Relaxed surfaces of EuRh2As2 (I4/mmm)

Miller indices refer to the conventional cell with roughly a = 4.0 Å, c = 11.9 Å. A slab's termination, or an adsorbate's site, needn't be the most stable one. Unless it was free, the lattice is the bulk crystal's, which may come from another functional.

A (001) slab (4 As, 2 Eu and 4 Rh atoms, net moment 0.2 μB), relaxed in RPBE with the first 6 atoms held:
10
Lattice="4.0844 0 0 0 4.0844 0 0 0 25.8049" pbc="T T F"
As 0 0 6.532
Rh 2.042 0 7.918
Rh 0 2.042 7.918
As 2.042 2.042 9.305
Eu 0 0 10.87
As 2.042 2.042 12.435
Rh 2.042 0 13.87
Rh 0 2.042 13.87
As 0 0 15.331
Eu 2.042 2.042 16.472

A (001) slab (4 As, 2 Eu and 4 Rh atoms, net moment 0.2 μB), relaxed in RPBE with the first 6 atoms held:
10
Lattice="4.0844 0 0 0 4.0844 0 0 0 25.8049" pbc="T T F"
Eu 2.042 2.042 6.848
As 0 0 7.99
Rh 2.042 0 9.457
Rh 0 2.042 9.457
As 2.042 2.042 10.87
Eu 0 0 12.435
As 2.042 2.042 14.121
Rh 2.042 0 15.495
Rh 0 2.042 15.495
As 0 0 16.882

A (001) slab with H added as an adsorbate (8 As, 4 Eu, 1 H and 8 Rh atoms, net moment 0.1 μB), relaxed in RPBE with the first 12 atoms held:
21
Lattice="4.0844 4.0844 0 -4.0844 4.0844 0 0 0 25.8049" pbc="T T F"
As 0 0 6.532
As 0 4.084 6.532
Rh 0 2.042 7.918
Rh -2.042 4.084 7.918
Rh 2.042 4.084 7.918
Rh 0 6.127 7.918
As -2.042 2.042 9.305
As 2.042 2.042 9.305
Eu 0 0 10.87
Eu 0 4.084 10.87
As -2.042 2.042 12.435
As 2.042 2.042 12.435
Rh 0 6.127 13.824
Rh 0 2.042 13.893
Rh -2.042 4.084 13.86
Rh 2.042 4.084 13.86
As 0 4.148 15.315
As 0 8.105 15.316
Eu -1.903 2.042 16.52
Eu 1.903 2.042 16.52
H 0 2.047 17.893
